Relaxed point defects in Ba3Ta4O12F2 (R-3m)

Each is one defect in a periodic cell, named by the atoms that it adds and removes. Nearby atoms may have rearranged, and its site needn't be the most stable one. Unless it was free, the lattice is the bulk crystal's, which may come from another functional.

One interstitial Ba atom (Ba13F8O48Ta16, charge +2), loosely relaxed in r2SCAN:
85
Lattice="0 8.8138 6.1054 7.6329 -4.4069 6.1054 7.6329 4.4069 -6.1054" pbc="T T T"
F 7.793 4.362 -4.304
Ba 5.87 5.458 -3.209
Ta 3.817 2.234 -3.019
Ba 7.643 2.246 -3.03
Ta 11.45 2.233 -3.022
Ta 7.633 8.843 -3.02
O 5.239 3.065 -1.897
O 10.021 3.061 -1.906
O 7.631 7.203 -1.895
O 7.618 2.901 -0.355
O 8.964 5.224 -0.351
O 6.19 5.282 -0.362
Ta 3.812 -0.001 0.046
Ta 11.45 0.033 0.016
Ta 1.907 3.305 0.035
Ta 5.736 3.298 0.034
Ta 9.549 3.333 0.015
Ba 3.817 6.643 0.03
Ta 7.643 6.625 0.032
Ta 5.734 9.964 0.032
Ta 9.538 9.926 0.051
O 10.086 1.447 0.369
O 12.817 1.446 0.369
O 2.473 1.481 0.419
O 5.158 1.483 0.42
O 11.45 3.81 0.366
O 3.816 3.906 0.423
O 6.191 8.014 0.427
O 8.962 8.064 0.417
O 7.618 10.389 0.414
F 7.475 -0.043 1.801
F 11.452 6.844 1.812
O 11.45 -0.531 1.94
O 9.054 3.619 1.938
O 13.846 3.619 1.939
O 3.817 -0.52 1.972
O 1.426 3.622 1.959
O 6.208 3.624 1.958
O 7.63 6.085 1.961
O 5.239 10.223 1.96
O 10.022 10.224 1.967
F 3.819 6.655 2.549
Ba 9.397 1.051 2.897
Ba 11.451 4.621 2.884
Ba 7.626 -2.159 3.075
Ba 1.92 1.132 3.089
Ba 5.714 1.131 3.09
Ta 7.634 4.436 3.085
Ba 9.539 7.756 3.093
Ba 13.362 7.756 3.094
Ba 3.817 4.278 3.267
Ba 5.878 7.835 3.28
F 11.45 2.248 3.615
O 5.248 -1.345 4.2
O 10.029 -1.342 4.208
O 7.637 2.796 4.21
O 1.424 5.26 4.228
O 6.213 5.26 4.23
O 9.06 5.258 4.209
O 13.841 5.258 4.209
O 3.818 9.411 4.235
O 11.451 9.398 4.202
F 3.816 2.075 4.373
F 7.786 8.958 4.37
O 9.075 0.871 5.744
O 11.451 4.974 5.742
O 7.649 -1.507 5.751
O 6.306 0.816 5.754
O 3.817 5.067 5.797
O 2.451 7.434 5.802
O 5.181 7.432 5.803
O 10.11 7.398 5.752
O 12.795 7.4 5.753
Ta 5.728 -1.078 6.118
Ta 7.619 2.223 6.138
Ta 9.528 5.556 6.137
Ta 5.723 5.523 6.156
O 9.079 3.606 6.532
O 6.303 3.655 6.522
O 7.649 5.981 6.519
O 7.638 1.678 8.067
O 5.246 5.816 8.073
O 10.029 5.817 8.064
Ba 9.391 3.426 9.384
F 7.483 4.553 10.473

One interstitial Ta atom (Ba12F8O48Ta17, charge +5), loosely relaxed in r2SCAN:
85
Lattice="0 8.8138 6.1054 7.6329 -4.4069 6.1054 7.6329 4.4069 -6.1054" pbc="T T T"
F 7.586 4.439 -4.161
Ba 7.649 2.234 -3.014
Ta 11.453 2.2 -3.04
Ta 7.642 8.776 -3.023
O 5.231 3.018 -1.91
O 10.02 3.009 -1.907
O 7.578 7.165 -1.871
O 7.626 2.887 -0.362
O 9.003 5.207 -0.354
O 6.168 5.246 -0.346
Ta 3.818 -0.011 0.033
Ta 11.452 0.052 0.018
Ta 9.542 3.227 0.004
Ta 13.377 3.222 0.003
Ta 1.941 3.277 0.022
Ta 5.713 3.274 0.02
Ta 7.693 6.46 0.012
Ta 5.869 10.12 0.008
O 11.448 3.727 0.342
O 2.466 1.414 0.378
O 5.165 1.416 0.381
O 10.074 1.394 0.399
O 12.824 1.395 0.405
O 3.816 3.819 0.411
O 5.693 7.961 0.374
O 8.774 8.068 0.447
O 7.644 10.446 0.416
F 11.439 6.856 1.704
F 3.816 6.756 1.846
O 3.818 -0.569 1.945
O 11.449 -0.574 1.916
F 7.674 0.036 1.947
O 1.416 3.573 1.948
O 9.077 3.593 1.935
O 13.821 3.596 1.937
O 5.242 10.193 1.905
O 10.037 10.169 1.945
O 6.219 3.571 1.951
O 7.594 6.04 1.95
Ba 11.449 4.647 2.716
Ba 1.914 1.092 3.049
Ba 9.547 1.091 3.03
Ba 13.349 1.09 3.034
Ba 9.532 7.743 3.046
Ba 7.621 -2.168 3.093
Ba 5.712 1.095 3.058
Ba 3.817 4.425 3.09
Ta 7.627 4.369 3.082
Ta 3.819 10.999 3.07
Ba 1.776 7.755 3.305
Ba 5.852 7.756 3.3
O 5.249 -1.396 4.201
O 10.041 -1.388 4.194
F 3.807 2.255 4.171
O 7.688 2.76 4.236
O 1.426 5.2 4.228
O 6.21 5.201 4.228
O 9.051 5.24 4.224
O 13.853 5.245 4.222
O 3.818 9.342 4.191
O 11.451 9.374 4.213
F 7.738 8.881 4.33
F 11.449 2.402 4.394
O 11.452 4.971 5.627
O 7.639 -1.524 5.744
O 10.094 7.409 5.719
O 12.809 7.412 5.717
O 6.259 0.802 5.757
O 9.087 0.83 5.752
O 3.819 4.932 5.781
O 2.471 7.335 5.779
O 5.159 7.334 5.776
Ta 7.574 2.053 6.116
Ta 1.969 5.455 6.138
Ta 5.671 5.457 6.137
Ta 9.401 5.711 6.114
Ta 11.451 3.177 6.157
O 9.577 3.551 6.477
O 6.481 3.655 6.549
O 7.624 6.035 6.523
O 10.031 5.779 8.009
O 7.676 1.635 8.055
O 5.233 5.764 8.05
Ba 5.725 3.329 9.142
F 7.511 4.476 10.42

One interstitial Ta atom (Ba12F8O48Ta17, charge +4, atomic moments summing to 0.7 μB), loosely relaxed in r2SCAN:
85
Lattice="0 8.8138 6.1054 7.6329 -4.4069 6.1054 7.6329 4.4069 -6.1054" pbc="T T T"
F 7.519 4.515 -4.136
Ba 7.622 2.273 -3.075
Ba 9.532 5.489 -3.058
Ta 7.636 8.781 -3.026
O 5.227 3.014 -1.907
O 10.012 3 -1.911
O 7.58 7.167 -1.873
O 7.625 2.866 -0.371
O 8.985 5.201 -0.351
O 6.178 5.215 -0.348
Ta 3.816 -0.023 0.046
Ta 11.448 0.035 0.039
Ta 9.535 3.218 0.002
Ta 13.382 3.211 0.001
Ta 1.936 3.264 0.023
Ta 5.715 3.26 0.02
Ta 7.674 6.472 0.016
Ta 9.581 9.852 0.035
O 11.446 3.718 0.335
O 2.463 1.396 0.387
O 5.165 1.4 0.389
O 10.073 1.387 0.411
O 12.82 1.389 0.416
O 3.815 3.793 0.414
O 5.733 7.91 0.361
O 8.803 8.044 0.444
O 7.609 10.373 0.397
F 11.443 7.063 1.738
O 11.447 -0.573 1.932
O 1.414 3.561 1.948
O 6.22 3.56 1.948
O 9.074 3.6 1.928
O 13.823 3.603 1.929
F 3.823 6.652 1.904
O 5.235 10.188 1.914
O 10.027 10.174 1.948
O 3.817 -0.576 1.956
F 7.746 0.108 1.973
O 7.582 6.043 1.951
Ba 11.451 4.784 2.661
Ba 7.647 -2.133 3.032
Ba 5.731 1.083 3.05
Ba 9.613 1.146 3.104
Ba 13.285 1.143 3.105
Ba 3.818 4.332 3.125
Ta 7.631 4.374 3.079
Ba 9.485 7.767 3.09
Ta 3.817 10.986 3.067
Ta 11.45 10.999 3.072
Ba 1.802 7.753 3.275
Ba 5.833 7.758 3.276
O 5.253 -1.404 4.196
O 10.043 -1.393 4.199
F 3.815 2.154 4.214
F 11.451 2.728 4.218
O 7.686 2.761 4.234
O 1.441 5.194 4.221
O 6.196 5.194 4.222
O 9.038 5.25 4.2
O 13.866 5.256 4.198
O 3.817 9.337 4.204
O 11.45 9.37 4.225
F 7.682 8.948 4.308
O 11.453 4.977 5.581
O 7.636 -1.546 5.735
O 10.099 7.392 5.731
O 12.803 7.397 5.73
O 6.274 0.795 5.758
O 9.072 0.798 5.751
O 3.818 4.949 5.779
O 2.461 7.333 5.782
O 5.168 7.332 5.782
Ta 7.587 2.064 6.121
Ta 5.69 5.448 6.14
Ta 9.475 5.646 6.096
Ta 13.428 5.65 6.096
Ta 11.454 3.079 6.216
O 9.547 3.496 6.468
O 6.451 3.631 6.546
O 7.659 5.96 6.503
O 10.032 5.775 8.02
O 7.687 1.638 8.056
O 5.241 5.768 8.054
Ba 5.776 3.357 9.191
F 7.58 4.538 10.402

F in place of one Ba atom (Ba11F9O48Ta16, charge -1), loosely relaxed in r2SCAN:
84
Lattice="0 8.8138 6.1054 7.6329 -4.4069 6.1054 7.6329 4.4069 -6.1054" pbc="T T T"
F 7.417 4.561 -4.018
Ba 9.499 5.489 -3.069
Ta 11.452 2.185 -3.024
Ta 7.641 8.821 -3.033
O 10.035 3.035 -1.887
O 5.211 3.056 -1.915
O 7.662 7.171 -1.907
O 7.573 2.755 -0.433
O 8.966 5.142 -0.388
O 6.283 5.179 -0.364
Ta 3.812 -0.004 0.006
Ta 9.351 3.225 -0.005
Ta 1.96 3.335 0.009
Ta 5.673 3.327 0.012
Ta 7.649 6.615 0.015
Ta 9.534 9.914 0.02
O 2.471 1.433 0.388
O 5.162 1.433 0.39
O 10.081 1.427 0.374
O 12.806 1.434 0.376
O 3.817 3.831 0.382
O 6.293 8.01 0.391
O 9.023 8.004 0.378
O 7.645 10.369 0.385
O 11.449 3.808 0.52
O 3.815 -0.567 1.939
O 11.446 -0.54 1.932
F 11.444 3.393 1.934
O 8.874 3.542 1.86
O 14.023 3.542 1.863
O 1.476 3.588 1.927
O 6.155 3.588 1.928
O 7.628 6.051 1.937
O 5.246 10.2 1.936
O 10.029 10.197 1.947
F 3.819 6.609 2.044
F 7.809 0.134 2.064
F 11.439 6.117 2.086
Ta 11.45 -2.19 3.033
Ba 5.755 1.082 3.045
Ba 9.685 7.517 2.976
Ba 13.202 7.512 2.97
Ba 7.603 11.063 2.974
Ba 3.816 4.377 3.124
Ta 7.63 4.413 3.07
Ba 5.771 7.742 3.085
Ba 9.718 1.351 3.176
Ba 13.151 1.375 3.201
F 7.797 8.816 4.032
O 5.227 -1.371 4.221
O 10.049 -1.351 4.187
F 3.807 2.123 4.182
O 7.602 2.763 4.196
O 1.462 5.234 4.187
O 6.17 5.235 4.187
O 8.98 5.211 4.216
O 13.913 5.21 4.211
O 3.817 9.381 4.19
O 11.45 9.36 4.187
F 11.42 2.614 4.371
O 7.694 -1.651 5.674
O 6.295 0.737 5.721
O 8.984 0.771 5.739
O 2.445 7.409 5.749
O 5.187 7.408 5.747
O 10.099 7.374 5.731
O 12.796 7.373 5.729
O 3.813 5.043 5.764
O 11.452 5.03 5.827
Ta 5.917 -1.184 6.106
Ta 7.612 2.21 6.119
Ta 5.743 5.516 6.121
Ta 9.59 5.467 6.069
Ta 13.326 5.475 6.07
Ta 11.447 8.801 6.114
O 6.242 3.596 6.48
O 8.971 3.604 6.502
O 7.616 5.96 6.494
O 7.636 1.643 8.042
O 10.016 5.793 8.043
O 5.232 5.787 8.051
Ba 7.657 6.649 9.085
Ba 9.497 3.331 9.191
F 7.465 4.395 10.141

F in place of one Ba atom (Ba11F9O48Ta16, charge -3), loosely relaxed in r2SCAN:
84
Lattice="0 8.8138 6.1054 7.6329 -4.4069 6.1054 7.6329 4.4069 -6.1054" pbc="T T T"
F 7.465 4.464 -4.033
Ba 9.514 5.451 -3.064
Ta 7.627 8.762 -3.048
O 5.232 3.005 -1.931
O 10.023 2.988 -1.935
O 7.635 7.099 -1.942
O 7.626 2.801 -0.401
O 6.254 5.158 -0.382
O 8.989 5.16 -0.383
Ta 1.893 3.243 -0.013
Ta 5.728 3.246 -0.009
Ta 9.566 3.277 0.023
Ta 13.321 3.295 0.027
Ta 7.606 6.556 -0.007
Ta 5.709 9.848 -0.025
Ta 9.558 9.831 0.003
O 11.449 3.755 0.301
O 8.958 7.986 0.311
O 2.448 1.378 0.378
O 5.183 1.379 0.378
O 10.103 1.394 0.382
O 12.796 1.393 0.384
O 3.817 3.737 0.357
O 6.275 7.97 0.411
O 7.651 10.337 0.391
F 11.437 7.835 1.347
O 3.817 -0.582 1.936
O 11.452 -0.583 1.928
O 1.457 3.528 1.926
O 6.176 3.53 1.927
O 8.989 3.545 1.889
O 13.915 3.545 1.887
O 7.615 5.99 1.914
O 10.021 10.207 1.906
F 3.807 6.692 2.019
O 5.27 10.17 1.957
F 7.784 0.054 2.063
Ba 9.691 7.406 2.937
Ba 13.194 7.394 2.921
Ba 5.743 1.053 3.045
Ba 3.818 4.419 2.997
Ta 3.819 10.988 3.032
Ba 7.647 10.995 3.032
Ba 9.714 1.274 3.137
Ba 13.177 1.288 3.147
Ta 7.644 4.355 3.057
Ba 5.794 7.713 3.108
Ta 11.451 10.945 3.056
F 11.439 5.721 3.253
F 3.808 2.191 4.11
F 7.83 8.751 4.067
O 5.247 -1.417 4.169
O 10.036 -1.402 4.173
O 7.635 2.691 4.162
O 1.45 5.201 4.157
O 6.183 5.199 4.157
O 3.817 9.345 4.184
O 11.451 9.335 4.185
F 11.437 2.45 4.35
O 8.929 5.145 4.257
O 13.965 5.146 4.25
O 3.814 5.136 5.587
O 7.642 -1.607 5.703
O 9.01 0.75 5.725
O 6.275 0.753 5.723
O 10.098 7.334 5.747
O 12.808 7.338 5.743
O 2.426 7.397 5.738
O 5.199 7.393 5.739
O 11.457 4.972 5.924
Ta 7.67 2.16 6.101
Ta 5.741 5.435 6.11
Ta 9.602 5.442 6.074
Ta 3.815 8.736 6.105
Ta 11.462 8.762 6.096
O 6.301 3.575 6.418
O 8.99 3.564 6.521
O 7.609 5.931 6.496
O 7.651 1.582 8.019
O 5.24 5.792 8.012
O 10 5.762 8.061
Ba 7.622 6.581 9.134
Ba 9.457 3.314 9.219
F 7.411 4.341 10.157

F in place of one Ba atom (Ba11F9O48Ta16, charge -2, atomic moments summing to 0.9 μB), loosely relaxed in r2SCAN:
84
Lattice="0 8.8138 6.1054 7.6329 -4.4069 6.1054 7.6329 4.4069 -6.1054" pbc="T T T"
F 7.411 4.513 -4.011
Ba 7.61 2.228 -3.081
Ba 9.481 5.496 -3.089
Ta 11.448 2.209 -3.027
O 10.009 3.042 -1.932
O 5.22 3.053 -1.919
O 7.663 7.195 -1.913
O 7.602 2.814 -0.419
O 8.988 5.188 -0.394
O 6.313 5.191 -0.344
Ta 3.815 0.029 -0.002
Ta 11.445 0.012 -0.004
Ta 9.448 3.276 0.025
Ta 5.697 3.351 -0.004
Ta 7.655 6.627 0.005
Ta 9.533 9.939 0.014
O 11.448 3.826 0.202
O 10.069 1.423 0.328
O 12.823 1.424 0.324
O 2.449 1.43 0.375
O 5.181 1.428 0.378
O 3.815 3.778 0.4
O 6.293 8.029 0.386
O 9.027 8.026 0.375
O 7.64 10.386 0.388
O 3.813 -0.547 1.927
O 11.447 -0.528 1.916
O 1.472 3.599 1.932
O 6.157 3.598 1.934
O 8.882 3.593 1.855
O 14.018 3.59 1.853
O 7.628 6.081 1.938
O 5.242 10.214 1.929
O 10.03 10.205 1.932
F 3.812 6.625 2.039
F 7.85 0.109 2.102
F 11.439 6.082 2.124
F 11.451 3.022 2.156
Ba 7.648 -2.174 3.024
Ta 11.447 -2.158 3.03
Ba 5.78 1.088 3.02
Ba 9.698 7.523 2.969
Ba 13.187 7.52 2.964
Ta 0.01 4.435 3.062
Ba 3.814 4.392 3.095
Ta 7.621 4.435 3.06
Ba 5.755 7.753 3.068
Ba 9.743 1.408 3.197
Ba 13.154 1.404 3.195
F 3.811 2.131 4.143
F 7.787 8.777 4.056
O 5.253 -1.365 4.173
O 10.042 -1.35 4.185
O 7.601 2.789 4.192
O 8.975 5.227 4.214
O 13.915 5.225 4.21
O 1.465 5.26 4.177
O 6.165 5.26 4.178
O 3.814 9.397 4.177
O 11.446 9.372 4.169
F 11.451 1.836 4.838
O 7.662 -1.592 5.687
O 6.273 0.782 5.711
O 3.813 5.057 5.749
O 2.446 7.423 5.736
O 5.181 7.423 5.736
O 10.103 7.379 5.716
O 12.791 7.378 5.716
O 8.952 0.786 5.762
O 11.448 5.014 5.806
Ta 5.812 -1.132 6.131
Ta 9.562 -1.057 6.101
Ta 7.606 2.218 6.111
Ta 5.74 5.535 6.119
Ta 9.585 5.486 6.066
Ta 13.323 5.493 6.067
O 6.236 3.62 6.478
O 8.969 3.623 6.495
O 7.618 5.98 6.496
O 7.631 1.674 8.044
O 5.229 5.796 8.037
O 10.017 5.807 8.036
Ba 9.504 3.346 9.177
F 7.467 4.371 10.16

F in place of one Ba atom (Ba11F9O48Ta16, charge -4, atomic moments summing to 0.8 μB), loosely relaxed in r2SCAN:
84
Lattice="0 8.8138 6.1054 7.6329 -4.4069 6.1054 7.6329 4.4069 -6.1054" pbc="T T T"
F 7.476 4.461 -4.051
Ba 9.514 5.452 -3.06
Ta 7.62 8.762 -3.048
O 10.009 2.98 -1.951
O 5.228 3.006 -1.925
O 7.624 7.093 -1.94
O 7.611 2.802 -0.412
O 6.246 5.166 -0.379
O 8.986 5.163 -0.384
Ta 1.893 3.244 -0.007
Ta 5.736 3.245 -0.003
Ta 9.577 3.283 0.034
Ta 13.321 3.296 0.031
Ta 7.604 6.558 -0.006
Ta 9.547 9.829 -0.002
O 11.445 3.764 0.279
O 8.958 7.977 0.314
O 2.446 1.378 0.377
O 5.182 1.378 0.385
O 10.101 1.394 0.384
O 12.791 1.392 0.386
O 3.819 3.744 0.357
O 6.271 7.968 0.416
O 7.668 10.336 0.417
F 11.437 7.767 1.324
O 3.82 -0.576 1.937
O 11.453 -0.58 1.928
O 1.484 3.527 1.932
O 6.157 3.526 1.933
O 8.967 3.532 1.88
O 13.93 3.53 1.879
O 7.619 5.995 1.918
O 10.033 10.206 1.899
F 7.774 0.054 2.046
F 3.807 6.699 2.005
O 5.277 10.173 1.977
Ba 9.699 7.403 2.935
Ba 13.186 7.392 2.922
Ba 5.741 1.051 3.048
Ba 3.816 4.423 3.001
Ta 3.819 10.987 3.032
Ba 7.652 10.995 3.035
Ba 9.71 1.263 3.133
Ba 13.184 1.273 3.139
Ta 7.648 4.36 3.064
Ba 5.794 7.713 3.108
Ta 11.45 10.947 3.063
F 11.44 5.712 3.248
F 3.808 2.191 4.116
F 7.834 8.743 4.063
O 5.254 -1.419 4.152
O 10.039 -1.389 4.173
O 7.639 2.689 4.163
O 1.474 5.208 4.157
O 6.163 5.203 4.156
O 3.818 9.34 4.186
O 11.447 9.324 4.185
F 11.441 2.512 4.259
O 8.922 5.157 4.269
O 13.987 5.166 4.268
O 3.816 5.129 5.6
O 7.658 -1.603 5.69
O 6.28 0.757 5.719
O 9.018 0.76 5.728
O 10.097 7.339 5.749
O 12.807 7.34 5.745
O 2.431 7.403 5.733
O 5.203 7.396 5.74
O 11.453 4.973 5.941
Ta 7.671 2.159 6.102
Ta 5.741 5.436 6.111
Ta 9.599 5.443 6.078
Ta 13.332 5.44 6.079
Ta 3.815 8.736 6.109
Ta 11.461 8.762 6.095
O 6.302 3.573 6.416
O 8.989 3.565 6.53
O 7.597 5.935 6.515
O 7.649 1.587 8.021
O 5.235 5.773 8.015
O 9.988 5.764 8.085
Ba 7.616 6.583 9.141
Ba 9.457 3.312 9.223
F 7.41 4.336 10.162

F in place of one Ta atom (Ba12F9O48Ta15, charge +2), loosely relaxed in r2SCAN:
84
Lattice="0 8.8138 6.1054 7.6329 -4.4069 6.1054 7.6329 4.4069 -6.1054" pbc="T T T"
F 7.722 4.921 -4.167
Ba 7.629 2.519 -3.388
O 9.966 2.946 -1.913
O 5.254 3.009 -1.941
O 7.609 7.125 -1.892
O 7.645 2.703 -0.459
O 8.906 5.103 -0.351
O 6.18 5.154 -0.392
Ta 5.945 3.293 -0.112
Ta 13.273 3.135 -0.035
Ta 9.579 3.206 -0.007
Ta 9.422 9.742 -0.015
Ta 7.58 6.548 0.062
Ta 5.688 9.778 0.057
O 11.439 3.768 0.309
O 10.085 1.391 0.413
O 12.786 1.357 0.403
O 4.887 1.572 0.443
O 3.757 3.59 0.434
O 6.246 7.933 0.396
O 9.003 7.909 0.374
O 7.565 10.227 0.385
O 3.683 2.167 0.921
F 7.601 0.431 1.82
O 9.983 10.189 1.816
O 11.389 -0.558 1.936
O 1.409 3.463 1.858
O 6.215 3.549 1.863
O 13.826 3.542 1.886
O 9.032 3.554 1.908
O 5.238 10.141 1.917
O 7.573 6.018 1.961
F 4.12 6.775 1.991
F 11.604 6.958 2.063
O 3.848 -0.581 2.159
Ba 7.589 -1.924 2.738
Ba 11.46 4.609 2.84
Ba 3.803 4.506 2.943
Ba 5.602 1.111 3.1
Ba 13.247 1.129 3.07
Ba 9.606 1.161 3.059
Ta 7.602 4.347 3.057
Ta 15.207 4.319 3.059
Ba 9.491 7.755 3.102
Ta 3.782 10.891 3.114
Ba 2.072 1.138 3.271
Ba 13.557 7.811 3.364
Ba 5.765 7.82 3.543
F 7.71 9.23 3.966
O 3.757 9.336 4.045
F 11.442 2.474 4.1
O 9.041 5.206 4.136
O 5.27 -1.507 4.185
O 9.989 -1.423 4.24
O 7.6 2.721 4.208
O 1.415 5.139 4.153
O 6.14 5.061 4.218
O 13.841 5.16 4.175
O 11.422 9.296 4.248
F 3.9 2.47 4.358
O 1.862 7.301 5.441
O 7.593 -1.64 5.641
O 3.765 5.253 5.606
O 6.301 0.706 5.698
O 9.031 0.803 5.709
O 11.438 4.901 5.651
O 10.007 7.324 5.709
O 12.763 7.284 5.793
Ta 9.287 -0.983 6.011
Ta 9.666 5.377 6.03
Ta 7.487 2.141 6.128
O 6.627 6.94 6.093
Ta 11.372 8.687 6.125
Ta 5.573 5.184 6.152
O 7.546 5.813 6.45
F 2.059 8.343 6.419
O 8.872 3.636 6.458
O 6.101 3.418 6.557
O 10.002 5.79 7.938
O 7.651 1.567 8.012
O 5.169 5.64 8.006
Ba 9.619 3.315 9.004
Ta 3.776 6.625 9.094
F 7.886 4.782 10.02

F in place of one Ta atom (Ba12F9O48Ta15, charge +4, atomic moments summing to 1.7 μB), loosely relaxed in r2SCAN:
84
Lattice="0 8.8138 6.1054 7.6329 -4.4069 6.1054 7.6329 4.4069 -6.1054" pbc="T T T"
F 7.846 3.848 -4.013
Ba 5.955 5.332 -3.35
O 7.75 7.193 -1.978
O 10.029 2.965 -1.882
O 5.185 3.092 -1.858
O 6.309 5.331 -0.55
O 8.987 5.151 -0.444
O 7.59 2.971 -0.336
Ta 7.652 6.665 -0.078
Ta 11.416 0.067 -0.005
O 6.673 1.873 0.026
Ta 9.622 3.386 0.003
Ta 13.176 3.41 -0.03
Ta 5.63 3.675 -0.04
Ta 2.202 3.546 0.079
Ta 9.254 9.845 0.094
O 12.794 1.475 0.326
O 3.875 4.36 0.291
O 6.374 8.042 0.35
O 9.136 7.996 0.335
O 10.061 1.457 0.351
O 11.429 3.905 0.454
O 7.58 10.408 0.493
F 3.486 2.06 0.947
O 7.665 6.023 1.841
O 11.446 -0.553 1.855
F 7.727 -0.316 1.904
O 9.041 3.576 1.926
O 13.895 3.583 1.874
O 1.508 3.695 1.92
O 6.106 3.733 1.898
O 10.032 10.147 1.864
O 5.273 10.228 1.913
O 3.853 -0.665 2.003
F 11.548 6.376 2.06
F 3.756 6.201 2.169
Ba 5.755 0.993 2.557
Ba 5.623 7.625 2.849
Ba 1.975 0.955 2.889
Ba 9.526 1.02 2.958
Ta 7.641 4.428 3.02
Ba 9.623 7.613 3.022
Ba 13.379 7.669 3.123
Ta 3.826 10.922 3.132
Ba 11.475 4.183 3.234
Ba 3.815 4.079 3.387
Ba 7.58 10.617 3.428
F 11.635 1.845 3.985
O 3.872 9.324 3.986
O 7.575 2.757 4.132
O 5.293 -1.426 4.192
F 3.988 1.733 4.204
O 9.033 5.204 4.195
O 13.876 5.21 4.205
O 1.433 5.298 4.247
O 11.454 9.295 4.165
O 10.043 -1.444 4.336
O 6.211 5.262 4.253
F 7.54 8.227 4.28
O 6.399 0.672 5.631
O 3.902 5.815 5.615
O 3.727 7.269 5.611
O 9.088 0.835 5.679
O 10.103 7.359 5.684
O 12.797 7.368 5.712
O 7.729 -1.598 5.842
O 11.449 4.949 5.786
O 2.465 7.532 5.782
Ta 7.72 2.156 6.015
Ta 9.617 5.569 6.106
Ta 13.265 5.577 6.124
Ta 5.999 5.301 6.205
O 8.429 -2.609 6.37
O 8.935 3.61 6.434
O 6.174 3.506 6.473
O 7.665 5.966 6.583
O 7.634 1.63 7.966
O 5.276 5.738 7.961
O 10 5.822 8.011
Ba 9.597 3.287 9.004
Ta 7.618 0.031 9.122
Ta 3.815 6.634 9.114
Ba 7.658 6.442 9.307
F 7.758 4.189 10.432

F in place of one Ta atom (Ba12F9O48Ta15, charge -2, atomic moments summing to 1.7 μB), loosely relaxed in r2SCAN:
84
Lattice="0 8.8138 6.1054 7.6329 -4.4069 6.1054 7.6329 4.4069 -6.1054" pbc="T T T"
F 7.776 4.616 -4.232
Ba 7.619 2.357 -3.174
O 5.211 3.056 -1.982
O 9.98 2.986 -1.891
O 7.611 7.178 -1.907
O 7.65 2.915 -0.473
O 6.244 5.244 -0.446
O 8.998 5.221 -0.318
Ta 11.358 -0.007 0.028
Ta 5.69 3.172 -0.047
Ta 9.469 3.309 -0.011
Ta 13.273 3.258 -0.01
Ta 7.494 6.544 0.019
Ta 9.402 9.78 0.026
O 5.495 1.457 0.324
O 10.065 1.444 0.426
O 12.791 1.4 0.395
O 3.797 3.787 0.371
O 11.45 3.789 0.363
O 6.245 8.02 0.427
O 9.009 7.97 0.376
O 7.578 10.328 0.41
O 2.733 1.835 0.695
O 11.395 -0.516 1.922
F 7.85 -0.017 1.9
O 6.191 3.618 1.894
O 9.026 3.581 1.938
O 13.797 3.581 1.931
O 1.354 3.691 1.941
F 11.609 6.705 1.942
O 5.233 10.204 1.934
O 9.982 10.221 1.866
O 7.58 6.071 1.962
F 4.169 6.6 1.967
O 3.851 -0.57 2.196
Ba 5.772 0.99 2.811
Ta 3.789 -2.173 3.023
Ba 13.372 1.081 3.005
Ba 3.797 4.406 3.021
Ta 7.556 4.399 3.046
Ba 11.422 4.472 2.998
Ba 9.59 7.694 3.007
Ba 9.613 1.167 3.122
Ta 15.213 4.399 3.064
Ta 3.75 10.943 3.121
Ba 2.046 1.141 3.165
Ba 13.455 7.746 3.265
Ba 5.777 7.847 3.406
O 3.742 9.354 3.988
O 9.026 5.253 4.14
F 7.839 9.017 4.11
O 5.289 -1.489 4.209
O 9.946 -1.352 4.18
F 4.061 2.237 4.187
F 11.566 2.303 4.183
O 7.591 2.743 4.169
O 6.161 5.147 4.217
O 1.399 5.196 4.179
O 13.782 5.221 4.208
O 11.402 9.316 4.226
O 2.13 7.226 5.313
O 6.3 0.723 5.676
O 11.388 5.001 5.727
O 3.794 5.097 5.714
O 10.023 7.388 5.69
O 7.642 -1.629 5.757
O 9.038 0.862 5.767
O 12.761 7.36 5.777
O 5.611 7.301 5.973
Ta 9.439 -1.048 6.086
Ta 7.561 2.152 6.089
Ta 9.476 5.52 6.072
Ta 13.254 5.464 6.15
Ta 5.639 5.326 6.184
F 2.457 8.271 6.239
O 8.929 3.633 6.406
O 7.566 5.926 6.489
O 6.225 3.513 6.55
O 7.583 1.654 8.039
O 9.958 5.825 7.965
O 5.193 5.634 8.092
Ba 9.694 3.265 8.889
Ba 7.607 6.625 9.128
F 7.88 4.423 10.159
